Relaxed structures: Fd-3m LaNi2(110) on Pnma CaTiO3(100)

1 cell of LaNi2(110) on 1 of CaTiO3(100), with [1-10] along [001]; the film is strained by +4.7% and +4.2% in the plane and −4.4% along its normal. The learned potential PET-MAD placed the film on the substrate, for up to three pairs of terminations. DFT then relaxed up to 6 Å on each side of the interface, with the rest of the substrate held and the rest of the film rigid, and the same atoms of each slab alone.

The interface (14 Ca, 10 La, 20 Ni, 42 O and 14 Ti atoms), relaxed in r2SCAN+rVV10:
100
Lattice="5.3625 0 0 0 7.62 0 0 0 44.8" pbc="T T F"
O 3.659 0.098 7.201
O 3.659 3.716 7.197
O 0.365 1.906 7.853
Ca 2.693 5.717 7.957
Ti 5.133 3.736 8.148
O 5.293 5.716 8.078
Ti 5.133 0.077 8.15
Ca 2.589 1.908 8.273
O 1.648 4.031 9.219
O 1.648 7.401 9.219
O 4.328 0.264 9.772
O 4.329 3.547 9.772
Ca 0.031 5.715 10.605
O 2.291 1.906 10.748
Ti 2.605 3.816 10.809
Ti 2.604 7.617 10.809
O 3.076 5.715 10.905
Ca 5.276 1.905 11.132
O 1.119 4.124 11.975
O 1.119 7.306 11.976
O 3.803 0.304 12.42
O 3.803 3.506 12.42
Ca 2.637 5.715 13.338
O 0.408 1.905 13.464
Ti 0 0 13.563
Ti 0 3.81 13.563
O 4.954 5.715 13.662
Ca 2.725 1.905 13.787
O 1.559 4.114 14.705
O 1.559 7.316 14.705
O 4.24 0.304 15.142
O 4.24 3.506 15.142
Ca 0.044 5.715 16.06
O 2.273 1.905 16.186
Ti 2.681 0 16.285
Ti 2.681 3.81 16.285
O 3.089 5.715 16.384
Ca 5.319 1.905 16.509
O 1.122 4.114 17.427
O 1.122 7.316 17.427
O 3.803 0.304 17.864
O 3.803 3.506 17.864
Ca 2.637 5.715 18.782
O 0.408 1.905 18.908
Ti 0 0 19.007
Ti 0 3.81 19.007
O 4.954 5.715 19.106
Ca 2.725 1.905 19.232
O 1.574 4.104 20.157
O 1.563 7.322 20.18
O 4.249 0.293 20.63
O 4.25 3.509 20.62
Ca 0.045 5.735 21.421
O 2.288 1.902 21.676
Ti 2.711 3.81 21.714
Ti 2.689 7.614 21.729
O 3.104 5.718 21.843
Ca 5.346 1.884 21.898
O 1.039 4.169 22.809
O 1.087 7.272 22.89
O 3.705 3.546 23.408
O 3.711 0.257 23.456
Ca 2.624 5.72 24.178
O 0.336 1.913 24.278
Ti 0.057 3.777 24.312
Ti 5.337 7.547 24.4
Ca 2.616 1.932 24.724
O 4.878 5.711 24.732
O 1.542 4.077 25.475
O 1.518 7.394 25.687
Ni 0.203 0.877 26.715
Ni 2.866 4.082 26.84
La 0.223 5.37 27.097
La 2.895 7.442 27.7
Ni 4.359 2.54 27.824
Ni 1.6 2.481 28.033
Ni 0.315 0.674 29.097
Ni 3.125 4.698 29.066
La 0.418 3.788 30.134
Ni 1.737 6.527 30.226
Ni 4.418 6.511 30.241
La 3.131 1.859 30.27
Ni 0.432 0.83 31.483
Ni 3.081 4.643 31.498
Ni 1.746 2.727 32.685
Ni 4.422 2.74 32.686
La 0.405 5.634 32.684
La 3.083 7.45 32.687
Ni 0.408 0.756 33.935
Ni 3.09 4.708 33.933
La 3.096 1.808 34.997
La 0.413 3.656 34.996
Ni 1.748 6.545 35.3
Ni 4.428 6.542 35.298
Ni 0.409 0.73 36.424
Ni 3.091 4.732 36.42
Ni 1.75 2.724 37.209
Ni 4.43 2.73 37.211
La 3.091 0.164 37.7
La 0.408 5.316 37.681

The strained slab of Fd-3m LaNi2(110) alone (10 La and 20 Ni atoms), relaxed in r2SCAN+rVV10:
30
Lattice="5.3625 0 0 0 7.62 0 0 0 25.6" pbc="T T F"
La 4.76 3.597 7.099
La 1.997 6.709 8.046
Ni 1.152 1.738 8.207
Ni 4.082 1.257 8.26
Ni 2.64 3.432 8.287
Ni 4.667 6.445 8.741
Ni 3.261 4.918 9.918
Ni 0.332 0.551 9.977
La 0.499 3.832 10.536
La 3.12 1.645 10.717
Ni 1.768 6.519 11.117
Ni 4.473 6.505 11.17
Ni 3.074 4.531 12.248
Ni 0.458 0.897 12.278
Ni 1.766 2.698 13.422
Ni 4.442 2.711 13.423
La 0.425 5.605 13.421
La 3.103 7.421 13.424
Ni 0.429 0.728 14.672
Ni 3.11 4.679 14.67
La 3.117 1.779 15.734
La 0.433 3.627 15.733
Ni 1.769 6.517 16.037
Ni 4.448 6.513 16.035
Ni 0.429 0.701 17.161
Ni 3.111 4.703 17.157
Ni 1.77 2.696 17.946
Ni 4.45 2.701 17.948
La 3.112 0.135 18.437
La 0.429 5.287 18.418

The interface (14 Ca, 10 La, 20 Ni, 42 O and 14 Ti atoms), relaxed in r2SCAN+rVV10:
100
Lattice="5.3625 0 0 0 7.62 0 0 0 44.8" pbc="T T F"
O 3.659 0.098 7.026
O 3.659 3.716 7.022
O 0.365 1.906 7.678
Ca 2.693 5.717 7.781
O 5.293 5.716 7.903
Ti 5.133 0.077 7.975
Ti 5.133 3.736 7.973
Ca 2.589 1.908 8.098
O 1.648 4.031 9.044
O 1.648 7.401 9.044
O 4.328 0.264 9.596
O 4.329 3.547 9.597
Ca 0.031 5.715 10.43
O 2.291 1.906 10.572
Ti 2.605 3.816 10.634
Ti 2.604 7.617 10.633
O 3.076 5.715 10.73
Ca 5.276 1.905 10.957
O 1.119 4.124 11.8
O 1.119 7.306 11.8
O 3.803 0.304 12.245
O 3.803 3.506 12.245
Ca 2.637 5.715 13.162
O 0.408 1.905 13.288
Ti 0 0 13.387
Ti 0 3.81 13.387
O 4.954 5.715 13.486
Ca 2.725 1.905 13.612
O 1.559 4.114 14.53
O 1.559 7.316 14.53
O 4.24 0.304 14.967
O 4.24 3.506 14.967
Ca 0.044 5.715 15.885
O 2.273 1.905 16.01
Ti 2.681 0 16.109
Ti 2.681 3.81 16.109
O 3.089 5.715 16.209
Ca 5.319 1.905 16.334
O 1.122 4.114 17.252
O 1.122 7.316 17.252
O 3.803 0.304 17.689
O 3.803 3.506 17.689
Ca 2.637 5.715 18.607
O 0.408 1.905 18.732
Ti 0 0 18.831
Ti 0 3.81 18.831
O 4.954 5.715 18.93
Ca 2.725 1.905 19.056
O 1.572 4.095 19.971
O 1.583 7.332 19.974
O 4.249 3.498 20.437
O 4.257 0.356 20.463
Ca 0.034 5.61 21.251
Ti 2.733 7.616 21.473
O 2.248 1.886 21.563
Ti 2.632 3.783 21.599
O 3.094 5.73 21.59
Ca 5.268 2.072 21.936
O 1.118 4.098 22.662
O 1.006 7.218 22.675
O 3.706 0.265 23.232
O 3.791 3.588 23.275
Ca 2.521 5.669 23.799
Ti 5.349 7.485 24.137
Ca 2.568 2.002 24.409
O 0.175 1.8 24.51
Ti 5.226 3.869 24.814
O 4.609 5.814 24.809
O 1.596 4.176 25.307
O 1.56 7.277 25.35
La 3.076 6.067 26.871
La 0.464 0.916 27.051
Ni 4.108 3.363 27.118
Ni 1.52 3.508 27.14
Ni 2.814 1.554 28.3
Ni 0.068 5.337 28.35
Ni 4.081 7.265 29.409
Ni 1.398 7.261 29.457
La 5.302 2.599 29.591
La 2.579 4.428 29.606
Ni 2.652 1.533 30.736
Ni 5.336 5.436 30.754
La 5.358 0.58 31.977
Ni 1.334 3.489 31.976
Ni 4.021 3.477 31.976
La 2.68 6.384 31.974
Ni 2.676 1.58 33.205
Ni 5.358 5.384 33.206
La 5.361 2.504 34.458
La 2.682 4.462 34.459
Ni 1.335 7.293 34.512
Ni 4.014 7.297 34.512
Ni 2.676 1.46 35.574
Ni 5.356 5.508 35.574
Ni 1.329 3.487 36.761
Ni 4.017 3.486 36.758
La 0.001 0.873 37.419
La 2.676 6.097 37.415
Ni 2.674 1.672 37.794
Ni 5.361 5.31 37.796

The strained slab of Fd-3m LaNi2(110) alone (10 La and 20 Ni atoms), relaxed in r2SCAN+rVV10:
30
Lattice="5.3625 0 0 0 7.62 0 0 0 24" pbc="T T F"
La 0.568 0.969 6.519
La 3.244 6.002 6.524
Ni 4.121 3.423 7.068
Ni 1.439 3.545 7.067
Ni 2.793 1.481 7.859
Ni 0.113 5.484 7.862
Ni 1.414 7.309 8.973
Ni 4.095 7.275 8.973
La 5.321 2.525 9.267
La 2.639 4.433 9.268
Ni 2.693 1.511 10.357
Ni 0.012 5.454 10.357
La 0.05 0.58 11.606
Ni 1.389 3.489 11.605
Ni 4.076 3.477 11.605
La 2.735 6.384 11.603
Ni 2.731 1.58 12.834
Ni 0.05 5.384 12.835
La 0.053 2.504 14.087
La 2.736 4.462 14.088
Ni 1.39 7.293 14.142
Ni 4.069 7.297 14.142
Ni 2.731 1.46 15.203
Ni 0.049 5.508 15.204
Ni 1.384 3.487 16.39
Ni 4.071 3.486 16.387
La 0.055 0.873 17.048
La 2.731 6.097 17.045
Ni 2.728 1.672 17.423
Ni 0.053 5.31 17.425
